Relaxed structures from a DFT study of S substituting for Si at the (111) twin boundary in MnP-type NiSi

They can include metastable forms and reference structures, such as a clean host or a free molecule. Learned potentials proposed many of the starting structures, and made any amorphous part.

A slab (120 Ni and 120 Si atoms), relaxed in r2SCAN with the first 42 atoms held:
240
Lattice="10.3848 6.2326 0 -7.9396 6.2326 0 0 0 37.08" pbc="T T F"
Si -6.46 6.604 17.323
Si -0.352 6.603 17.323
Si 5.756 6.603 17.323
Ni -4.723 5.061 17.432
Ni 1.385 5.062 17.432
Ni 7.494 5.061 17.432
Si -2.501 4.282 17.643
Si 3.607 4.282 17.643
Si 1.776 10.515 17.643
Ni 2.162 2.571 17.686
Si -0.055 3.265 17.675
Ni 0.33 8.804 17.686
Ni 6.438 8.804 17.686
Si -1.886 9.498 17.675
Si 4.222 9.498 17.675
Si -4.05 7.264 17.844
Si 2.059 7.263 17.844
Si 8.167 7.263 17.844
Ni 0.085 1.333 18.978
Ni -0.811 5.036 18.977
Ni 5.298 5.035 18.977
Ni -1.746 7.565 18.978
Ni 4.362 7.565 18.978
Ni 3.466 11.268 18.977
Si -4.04 7.27 20.108
Si 2.068 7.269 20.108
Si 8.176 7.269 20.108
Ni 2.168 2.575 20.275
Si -0.048 3.268 20.272
Si -2.494 4.283 20.309
Si 3.614 4.283 20.309
Ni 0.337 8.808 20.275
Ni 6.445 8.808 20.275
Si -1.879 9.5 20.272
Si 4.229 9.5 20.272
Si 1.783 10.516 20.309
Ni -4.713 5.064 20.511
Ni 1.395 5.064 20.511
Ni 7.504 5.064 20.511
Si -6.449 6.605 20.629
Si -0.341 6.605 20.629
Si 5.767 6.605 20.629
Ni -1.084 1.033 6.464
Ni 3.243 7.284 6.468
Ni 4.407 5.084 6.71
Ni 2.45 11.224 6.755
Ni -1.749 4.924 6.886
Si -5.786 5.219 7.116
Si 6.568 5.207 7.174
Si 0.425 5.357 7.209
Si 4.083 3.054 7.342
Si -0.872 8.104 7.398
Si 2.53 9.145 7.447
Si 0.607 1.936 7.492
Si -1.865 2.831 7.488
Ni 1.983 3.703 7.532
Si 4.936 8.133 7.526
Ni -4.026 3.609 7.568
Ni 0.343 9.914 7.591
Ni -5.193 7.419 7.803
Ni 7.083 7.365 7.849
Si -3.559 5.727 7.882
Ni 1.144 7.418 7.914
Si 2.771 5.806 8.03
Si 8.815 5.857 8.062
Ni -2.772 7.669 8.192
Ni -7.204 6.219 8.781
Ni 5.052 6.201 8.813
Ni -0.184 3.705 8.917
Ni 5.943 3.711 8.914
Ni -0.967 6.172 8.872
Ni 4.141 9.95 8.951
Si 2.069 4.027 9.744
Si -4.018 4.036 9.768
Si 0.228 10.256 9.781
Ni -2.281 2.53 9.916
Ni 2.025 8.8 9.912
Ni 3.811 2.547 9.958
Si -0.026 1.76 10.099
Si -5.515 6.987 10.071
Si 0.644 7.026 10.14
Si 6.727 6.98 10.107
Si 4.271 7.981 10.111
Si -1.81 7.993 10.206
Ni -3.283 6.216 10.258
Ni 2.855 6.225 10.292
Ni 8.96 6.219 10.32
Si -1.557 4.669 10.494
Si 4.578 4.673 10.48
Si 2.755 10.922 10.485
Ni -5.395 5.004 11.27
Ni 0.701 5.001 11.256
Ni 6.814 4.992 11.286
Ni 1.676 2.5 11.498
Ni 5.96 8.739 11.514
Ni -0.129 8.75 11.558
Si -2.164 2.811 12.209
Si 3.943 2.814 12.218
Si 2.124 9.057 12.207
Ni -0.445 1.291 12.43
Ni 3.828 7.524 12.435
Ni -2.284 7.525 12.454
Si -3.669 5.758 12.575
Si 2.426 5.757 12.583
Si 8.537 5.759 12.605
Si -0.033 6.743 12.681
Si -6.132 6.755 12.664
Si 6.071 6.754 12.669
Ni -1.424 4.974 12.804
Ni 4.674 4.986 12.791
Ni 2.852 11.225 12.791
Si 0.287 3.452 13.011
Si -1.556 9.696 13.042
Si 4.557 9.69 13.017
Ni -3.566 3.762 13.728
Ni 2.542 3.761 13.731
Ni 0.717 9.995 13.741
Ni -4.411 7.504 13.992
Ni 1.699 7.506 13.987
Ni 7.801 7.508 13.986
Si -0.326 1.556 14.725
Si -2.154 7.791 14.739
Si 3.955 7.79 14.726
Ni -6.544 6.267 14.975
Ni -0.436 6.262 14.985
Ni 5.671 6.263 14.983
Si -1.851 4.517 15.087
Si 4.261 4.517 15.083
Si 2.433 10.755 15.086
Si -4.31 5.503 15.169
Si 1.797 5.504 15.167
Si 7.908 5.507 15.172
Ni 0.402 3.721 15.299
Ni -1.425 9.955 15.319
Ni 4.68 9.955 15.302
Si 2.115 2.204 15.477
Si 0.287 8.431 15.48
Si 6.392 8.435 15.478
Ni -1.717 2.547 16.219
Ni -3.55 8.781 16.222
Ni 2.56 8.78 16.217
Ni -2.576 6.266 16.494
Ni 3.533 6.267 16.491
Ni 9.646 6.268 16.497
Ni -2.56 6.27 21.451
Ni 3.548 6.27 21.451
Ni 9.656 6.27 21.45
Ni -1.707 2.551 21.734
Ni -3.538 8.784 21.734
Ni 2.57 8.784 21.734
Si 2.128 2.2 22.477
Si 0.296 8.432 22.477
Si 6.404 8.432 22.477
Ni 0.418 3.721 22.634
Ni -1.413 9.954 22.634
Ni 4.695 9.954 22.634
Si -4.299 5.506 22.773
Si 1.809 5.506 22.773
Si 7.917 5.506 22.773
Si -1.832 4.523 22.87
Si 4.276 4.523 22.87
Si 2.445 10.756 22.87
Ni -6.534 6.266 22.979
Ni -0.426 6.266 22.979
Ni 5.682 6.266 22.978
Si -0.311 1.56 23.217
Si -2.142 7.793 23.217
Si 3.966 7.793 23.217
Ni -4.397 7.505 23.961
Ni 1.711 7.505 23.961
Ni 7.819 7.505 23.961
Ni -3.55 3.761 24.21
Ni 2.558 3.761 24.211
Ni 0.727 9.994 24.211
Si 0.297 3.451 24.923
Si -1.534 9.684 24.923
Si 4.574 9.683 24.923
Ni -1.416 4.989 25.171
Ni 4.692 4.989 25.171
Ni 2.861 11.221 25.171
Si -3.66 5.759 25.341
Si 2.448 5.759 25.341
Si 8.556 5.759 25.341
Si -6.113 6.742 25.293
Si -0.005 6.742 25.293
Si 6.104 6.742 25.293
Ni -0.422 1.291 25.507
Ni -2.254 7.523 25.507
Ni 3.855 7.523 25.507
Si -2.145 2.816 25.722
Si 3.963 2.816 25.722
Si 2.132 9.049 25.722
Ni 1.708 2.498 26.433
Ni -0.123 8.731 26.433
Ni 5.985 8.731 26.433
Ni -5.367 4.978 26.662
Ni 0.742 4.978 26.662
Ni 6.85 4.978 26.662
Si -1.503 4.681 27.48
Si 4.605 4.681 27.48
Si 2.773 10.914 27.48
Ni -3.214 6.213 27.619
Ni 2.895 6.213 27.618
Ni 9.003 6.213 27.619
Si 0.032 1.73 27.831
Si -1.799 7.962 27.831
Si 4.309 7.962 27.831
Si -5.475 6.952 27.867
Si 0.633 6.952 27.867
Si 6.741 6.952 27.867
Ni -2.242 2.5 27.985
Ni 3.866 2.5 27.985
Ni 2.034 8.732 27.985
Si -3.955 4.055 28.172
Si 2.153 4.055 28.172
Si 0.322 10.287 28.172
Ni -0.107 3.716 28.951
Ni 6.001 3.716 28.951
Ni 4.17 9.949 28.951
Ni -7.186 6.203 29.249
Ni -1.078 6.203 29.25
Ni 5.03 6.203 29.249
Si -3.223 5.887 30.006
Si 2.885 5.887 30.006
Si 8.993 5.888 30.006
Ni -5.085 7.358 30.093
Ni 1.024 7.358 30.093
Ni 7.132 7.358 30.093
Si -1.765 2.76 30.346
Si 4.343 2.76 30.346
Ni -3.907 3.616 30.337
Ni 2.201 3.616 30.337
Si 2.511 8.992 30.346
Ni 0.369 9.849 30.337
Si 0.618 1.974 30.392
Si -1.213 8.207 30.392
Si 4.895 8.207 30.392
Si -5.507 5.211 30.597
Si 0.601 5.211 30.597
Si 6.709 5.211 30.597

A slab (120 Ni, 1 S and 119 Si atoms), relaxed in r2SCAN with the first 42 atoms held:
240
Lattice="10.3848 6.2326 0 -7.9396 6.2326 0 0 0 37.08" pbc="T T F"
Si -6.46 6.604 17.323
Si -0.352 6.603 17.323
Si 5.756 6.603 17.323
Ni -4.723 5.061 17.432
Ni 1.385 5.062 17.432
Ni 7.494 5.061 17.432
Si -2.501 4.282 17.643
Si 3.607 4.282 17.643
Si 1.776 10.515 17.643
Ni 2.162 2.571 17.686
Si -0.055 3.265 17.675
Ni 0.33 8.804 17.686
Ni 6.438 8.804 17.686
Si -1.886 9.498 17.675
Si 4.222 9.498 17.675
Si -4.05 7.264 17.844
Si 2.059 7.263 17.844
Si 8.167 7.263 17.844
Ni 0.085 1.333 18.978
Ni -0.811 5.036 18.977
Ni 5.298 5.035 18.977
Ni -1.746 7.565 18.978
Ni 4.362 7.565 18.978
Ni 3.466 11.268 18.977
Si -4.04 7.27 20.108
Si 2.068 7.269 20.108
Si 8.176 7.269 20.108
Ni 2.168 2.575 20.275
Si -0.048 3.268 20.272
Si -2.494 4.283 20.309
Si 3.614 4.283 20.309
Ni 0.337 8.808 20.275
Ni 6.445 8.808 20.275
Si -1.879 9.5 20.272
Si 4.229 9.5 20.272
Si 1.783 10.516 20.309
Ni -4.713 5.064 20.511
Ni 1.395 5.064 20.511
Ni 7.504 5.064 20.511
Si -6.449 6.605 20.629
Si -0.341 6.605 20.629
Si 5.767 6.605 20.629
S 1.159 1.995 6.42
Ni 3.305 7.268 6.527
Ni -2.931 7.408 6.485
Ni -1.852 5.177 6.75
Ni 4.382 4.953 6.795
Ni 2.539 11.107 6.828
Si 0.323 5.248 7.215
Si -5.71 5.275 7.236
Si 6.552 5.305 7.182
Si -1.906 3.134 7.481
Ni 1.962 3.68 7.518
Si -1.172 8.173 7.528
Si 4.995 8.199 7.538
Si 2.454 9.052 7.519
Si 4.218 2.92 7.582
Ni -4.047 3.757 7.586
Ni 0.273 9.901 7.565
Ni -0.456 1.561 7.804
Ni -5.237 7.446 7.8
Ni 0.984 7.372 7.846
Si 8.828 5.84 7.912
Ni 7.201 7.468 7.864
Si 2.685 5.793 8.007
Si -3.462 5.967 8.079
Ni -1.095 6.249 8.835
Ni 5.054 6.226 8.777
Ni 5.953 3.737 8.929
Ni -7.133 6.08 8.898
Ni -0.168 3.764 9.024
Ni 4.149 9.912 8.989
Si 2.09 4.026 9.732
Si 0.264 10.284 9.75
Si -3.986 4.056 9.787
Ni -2.229 2.549 9.936
Ni 3.848 2.526 9.941
Ni 2.008 8.759 9.924
Si 0.05 1.736 10.1
Si -5.463 6.982 10.08
Si 0.616 6.984 10.099
Si 6.728 7.006 10.093
Si -1.838 8.016 10.125
Si 4.271 7.958 10.118
Ni 2.846 6.209 10.294
Ni 8.961 6.225 10.259
Ni -3.231 6.232 10.356
Si -1.522 4.696 10.522
Si 4.577 4.687 10.479
Si 2.731 10.877 10.528
Ni -5.399 5.004 11.273
Ni 0.728 4.995 11.278
Ni 6.827 5.001 11.262
Ni 1.701 2.507 11.51
Ni -0.135 8.744 11.517
Ni 5.962 8.743 11.511
Si -2.161 2.813 12.218
Si 3.953 2.814 12.221
Si 2.116 9.04 12.221
Ni -0.444 1.292 12.417
Ni -2.271 7.525 12.45
Ni 3.828 7.515 12.439
Si -3.685 5.758 12.62
Si 2.433 5.752 12.599
Si 8.546 5.763 12.575
Si -6.137 6.754 12.668
Si -0.022 6.752 12.664
Si 6.083 6.753 12.655
Ni -1.424 4.989 12.807
Ni 4.684 4.985 12.79
Ni 2.854 11.214 12.811
Si 0.287 3.454 13.014
Si -1.545 9.69 13.018
Si 4.564 9.685 13.017
Ni -3.561 3.755 13.745
Ni 2.551 3.76 13.741
Ni 0.712 9.998 13.732
Ni -4.411 7.508 13.996
Ni 1.698 7.504 13.992
Ni 7.806 7.504 13.989
Si -0.326 1.556 14.719
Si -2.152 7.794 14.733
Si 3.952 7.79 14.729
Ni -6.546 6.266 14.982
Ni -0.434 6.268 14.979
Ni 5.672 6.268 14.972
Si -1.844 4.522 15.092
Si 4.266 4.521 15.086
Si 2.427 10.752 15.09
Si -4.311 5.505 15.175
Si 1.8 5.503 15.174
Si 7.906 5.506 15.168
Ni 0.403 3.721 15.3
Ni -1.426 9.958 15.305
Ni 4.679 9.954 15.304
Si 2.113 2.201 15.481
Si 0.286 8.437 15.479
Si 6.392 8.431 15.48
Ni -1.716 2.546 16.218
Ni -3.549 8.782 16.219
Ni 2.56 8.78 16.22
Ni -2.572 6.269 16.498
Ni 3.538 6.268 16.498
Ni 9.642 6.269 16.492
Ni -2.56 6.27 21.45
Ni 3.548 6.27 21.451
Ni 9.656 6.27 21.451
Ni -1.707 2.551 21.734
Ni -3.539 8.784 21.734
Ni 2.57 8.783 21.734
Si 2.128 2.2 22.477
Si 0.297 8.432 22.477
Si 6.404 8.432 22.477
Ni 0.418 3.721 22.634
Ni -1.413 9.954 22.633
Ni 4.695 9.954 22.634
Si -4.299 5.506 22.772
Si 1.809 5.506 22.773
Si 7.917 5.506 22.773
Si -1.832 4.523 22.87
Si 4.277 4.523 22.87
Si 2.445 10.755 22.87
Ni -6.535 6.266 22.979
Ni -0.427 6.266 22.978
Ni 5.682 6.266 22.979
Si -0.311 1.56 23.217
Si -2.142 7.793 23.217
Si 3.966 7.792 23.217
Ni -4.397 7.505 23.961
Ni 1.711 7.505 23.961
Ni 7.819 7.505 23.961
Ni -3.55 3.761 24.211
Ni 2.558 3.761 24.21
Ni 0.727 9.994 24.211
Si 0.297 3.451 24.923
Si -1.534 9.684 24.923
Si 4.574 9.683 24.923
Ni -1.416 4.989 25.171
Ni 4.692 4.989 25.171
Ni 2.861 11.221 25.171
Si -3.661 5.759 25.341
Si 2.448 5.759 25.341
Si 8.556 5.759 25.341
Si -6.113 6.742 25.293
Si -0.004 6.742 25.293
Si 6.104 6.742 25.293
Ni -0.422 1.291 25.507
Ni -2.253 7.523 25.507
Ni 3.855 7.523 25.507
Si -2.145 2.816 25.722
Si 3.964 2.816 25.722
Si 2.132 9.049 25.722
Ni 1.709 2.498 26.433
Ni -0.123 8.731 26.433
Ni 5.985 8.731 26.434
Ni -5.367 4.978 26.662
Ni 0.741 4.978 26.662
Ni 6.85 4.978 26.662
Si -1.503 4.681 27.48
Si 4.605 4.681 27.48
Si 2.773 10.914 27.48
Ni -3.213 6.213 27.618
Ni 2.895 6.213 27.619
Ni 9.003 6.213 27.619
Si 0.033 1.73 27.831
Si -1.799 7.962 27.831
Si 4.309 7.962 27.831
Si -5.475 6.952 27.867
Si 0.633 6.952 27.867
Si 6.741 6.952 27.867
Ni -2.242 2.5 27.985
Ni 3.866 2.5 27.985
Ni 2.034 8.732 27.985
Si -3.955 4.055 28.172
Si 2.154 4.054 28.172
Si 0.322 10.287 28.172
Ni -0.107 3.716 28.951
Ni 6.001 3.716 28.951
Ni 4.17 9.948 28.951
Ni -7.186 6.203 29.25
Ni -1.078 6.203 29.25
Ni 5.03 6.203 29.25
Si -3.223 5.887 30.006
Si 2.884 5.887 30.005
Si 8.993 5.887 30.006
Ni -5.085 7.358 30.093
Ni 1.024 7.358 30.094
Ni 7.132 7.358 30.093
Si -1.765 2.76 30.346
Si 4.343 2.76 30.346
Ni -3.907 3.616 30.337
Ni 2.201 3.616 30.337
Si 2.512 8.992 30.346
Ni 0.369 9.849 30.337
Si 0.618 1.974 30.392
Si -1.213 8.207 30.392
Si 4.895 8.207 30.392
Si -5.507 5.211 30.597
Si 0.601 5.21 30.598
Si 6.709 5.211 30.597

A slab (120 Ni and 120 Si atoms), relaxed in r2SCAN with the first 42 atoms held:
240
Lattice="10.3848 6.2326 0 -7.9396 6.2326 0 0 0 37.08" pbc="T T F"
Si -6.46 6.604 17.323
Si -0.352 6.603 17.323
Si 5.756 6.603 17.323
Ni -4.723 5.061 17.432
Ni 1.385 5.062 17.432
Ni 7.494 5.061 17.432
Si -2.501 4.282 17.643
Si 3.607 4.282 17.643
Si 1.776 10.515 17.643
Ni 2.162 2.571 17.686
Si -0.055 3.265 17.675
Ni 0.33 8.804 17.686
Ni 6.438 8.804 17.686
Si -1.886 9.498 17.675
Si 4.222 9.498 17.675
Si -4.05 7.264 17.844
Si 2.059 7.263 17.844
Si 8.167 7.263 17.844
Ni 0.085 1.333 18.978
Ni -0.811 5.036 18.977
Ni 5.298 5.035 18.977
Ni -1.746 7.565 18.978
Ni 4.362 7.565 18.978
Ni 3.466 11.268 18.977
Si -4.04 7.27 20.108
Si 2.068 7.269 20.108
Si 8.176 7.269 20.108
Ni 2.168 2.575 20.275
Si -0.048 3.268 20.272
Si -2.494 4.283 20.309
Si 3.614 4.283 20.309
Ni 0.337 8.808 20.275
Ni 6.445 8.808 20.275
Si -1.879 9.5 20.272
Si 4.229 9.5 20.272
Si 1.783 10.516 20.309
Ni -4.713 5.064 20.511
Ni 1.395 5.064 20.511
Ni 7.504 5.064 20.511
Si -6.449 6.605 20.629
Si -0.341 6.605 20.629
Si 5.767 6.605 20.629
Ni -2.842 7.33 6.484
Ni 3.208 7.303 6.512
Ni 4.256 4.953 6.696
Ni -1.711 5.067 6.698
Ni 2.48 11.463 6.888
Si 1.093 1.335 6.99
Si 6.401 5.228 7.081
Si 0.438 5.2 7.193
Si -5.696 5.333 7.227
Si -1.991 3.047 7.4
Si 2.446 9.217 7.404
Si 4.324 2.926 7.511
Ni -4.101 3.714 7.529
Si -1.146 8.168 7.548
Si 4.879 8.217 7.531
Ni 2.049 3.539 7.554
Ni 0.266 9.885 7.57
Ni 1.017 7.396 7.828
Ni 7.038 7.454 7.811
Si -3.314 5.804 8.012
Si 2.682 5.774 8.002
Si 8.572 5.777 7.97
Ni -4.909 7.394 8.035
Ni -0.785 1.415 8.101
Ni 4.992 6.218 8.739
Ni -1.044 6.219 8.801
Ni -0.217 3.713 8.919
Ni 5.978 3.739 8.96
Ni -7.023 6.151 8.993
Ni 4.121 9.948 8.96
Si -4.016 4.031 9.748
Si 2.03 3.988 9.731
Si 0.264 10.274 9.783
Ni -2.273 2.529 9.936
Ni 3.872 2.581 9.945
Ni 2.001 8.775 9.899
Si 0.63 6.993 10.086
Si 6.693 6.975 10.061
Si -1.824 7.993 10.109
Si 4.24 7.972 10.092
Si 0.041 1.773 10.181
Si -5.449 7.057 10.22
Ni -3.254 6.24 10.269
Ni 2.836 6.198 10.273
Ni 8.943 6.229 10.279
Si -1.541 4.685 10.474
Si 4.588 4.708 10.483
Si 2.71 10.881 10.53
Ni -5.414 5.008 11.248
Ni 0.704 4.994 11.261
Ni 6.822 5.004 11.282
Ni -0.141 8.737 11.521
Ni 5.951 8.729 11.485
Ni 1.706 2.536 11.574
Si -2.171 2.814 12.208
Si 3.964 2.838 12.227
Si 2.115 9.037 12.207
Ni -0.458 1.302 12.444
Ni -2.281 7.528 12.433
Ni 3.829 7.514 12.425
Si 2.426 5.75 12.58
Si -3.684 5.759 12.571
Si 8.548 5.762 12.586
Si -0.038 6.746 12.658
Si -6.151 6.751 12.704
Si 6.086 6.758 12.662
Ni -1.438 4.986 12.786
Ni 4.683 4.999 12.798
Ni 2.852 11.204 12.822
Si 0.272 3.473 13.04
Si -1.548 9.694 13.024
Si 4.565 9.683 13.002
Ni -3.569 3.76 13.726
Ni 2.549 3.768 13.748
Ni 0.714 9.994 13.734
Ni -4.405 7.505 13.996
Ni 1.691 7.502 13.976
Ni 7.804 7.507 13.994
Si -0.324 1.56 14.733
Si -2.151 7.791 14.726
Si 3.948 7.785 14.721
Ni -6.542 6.261 14.992
Ni -0.436 6.262 14.978
Ni 5.673 6.269 14.976
Si -1.848 4.516 15.08
Si 4.267 4.523 15.089
Si 2.424 10.75 15.095
Si -4.311 5.499 15.165
Si 1.8 5.508 15.17
Si 7.907 5.505 15.171
Ni 0.406 3.723 15.317
Ni -1.424 9.954 15.308
Ni 4.676 9.952 15.292
Si 2.117 2.2 15.481
Si 0.287 8.431 15.476
Si 6.39 8.438 15.478
Ni -1.719 2.548 16.222
Ni -3.548 8.781 16.218
Ni 2.561 8.777 16.217
Ni -2.578 6.266 16.485
Ni 3.538 6.269 16.498
Ni 9.642 6.268 16.495
Ni -2.56 6.27 21.451
Ni 3.548 6.27 21.451
Ni 9.656 6.27 21.451
Ni -1.707 2.551 21.734
Ni -3.538 8.784 21.734
Ni 2.57 8.783 21.734
Si 2.128 2.199 22.477
Si 0.297 8.432 22.477
Si 6.405 8.432 22.477
Ni 0.419 3.721 22.634
Ni -1.413 9.954 22.634
Ni 4.695 9.953 22.634
Si -4.299 5.505 22.772
Si 1.809 5.505 22.773
Si 7.917 5.506 22.773
Si -1.831 4.523 22.87
Si 4.277 4.523 22.87
Si 2.445 10.756 22.87
Ni -6.534 6.266 22.979
Ni -0.426 6.266 22.978
Ni 5.682 6.266 22.979
Si -0.311 1.56 23.217
Si -2.142 7.793 23.217
Si 3.966 7.792 23.217
Ni -4.397 7.505 23.961
Ni 1.712 7.505 23.961
Ni 7.82 7.505 23.961
Ni -3.55 3.761 24.211
Ni 2.558 3.761 24.211
Ni 0.727 9.994 24.21
Si 0.297 3.45 24.923
Si -1.534 9.683 24.923
Si 4.574 9.683 24.923
Ni -1.416 4.988 25.171
Ni 4.692 4.988 25.171
Ni 2.861 11.221 25.171
Si -3.66 5.759 25.341
Si 2.448 5.759 25.341
Si 8.556 5.759 25.341
Si -6.112 6.742 25.293
Si -0.004 6.742 25.293
Si 6.104 6.742 25.293
Ni -0.422 1.29 25.507
Ni -2.253 7.523 25.507
Ni 3.855 7.523 25.507
Si -2.144 2.816 25.722
Si 3.964 2.816 25.722
Si 2.132 9.048 25.722
Ni 1.709 2.498 26.433
Ni -0.123 8.73 26.433
Ni 5.985 8.73 26.433
Ni -5.366 4.977 26.662
Ni 0.742 4.978 26.662
Ni 6.85 4.978 26.662
Si -1.503 4.681 27.48
Si 4.605 4.681 27.48
Si 2.774 10.913 27.48
Ni -3.213 6.212 27.618
Ni 2.895 6.213 27.618
Ni 9.003 6.212 27.618
Si 0.033 1.729 27.831
Si -1.798 7.962 27.831
Si 4.309 7.962 27.831
Si -5.474 6.952 27.867
Si 0.634 6.952 27.867
Si 6.742 6.952 27.867
Ni -2.242 2.499 27.985
Ni 3.867 2.499 27.985
Ni 2.035 8.732 27.985
Si -3.954 4.054 28.172
Si 2.154 4.054 28.172
Si 0.322 10.287 28.172
Ni -0.106 3.715 28.951
Ni 6.001 3.716 28.951
Ni 4.17 9.948 28.951
Ni -7.186 6.203 29.25
Ni -1.078 6.203 29.249
Ni 5.031 6.203 29.25
Si -3.223 5.887 30.005
Si 2.885 5.887 30.006
Si 8.993 5.887 30.005
Ni -5.084 7.358 30.093
Ni 1.024 7.358 30.093
Ni 7.132 7.358 30.093
Si -1.765 2.759 30.346
Si 4.343 2.759 30.346
Ni -3.907 3.616 30.337
Ni 2.202 3.616 30.337
Si 2.512 8.992 30.346
Ni 0.37 9.848 30.337
Si 0.619 1.974 30.392
Si -1.213 8.207 30.392
Si 4.895 8.206 30.392
Si -5.507 5.21 30.597
Si 0.602 5.21 30.597
Si 6.709 5.21 30.597
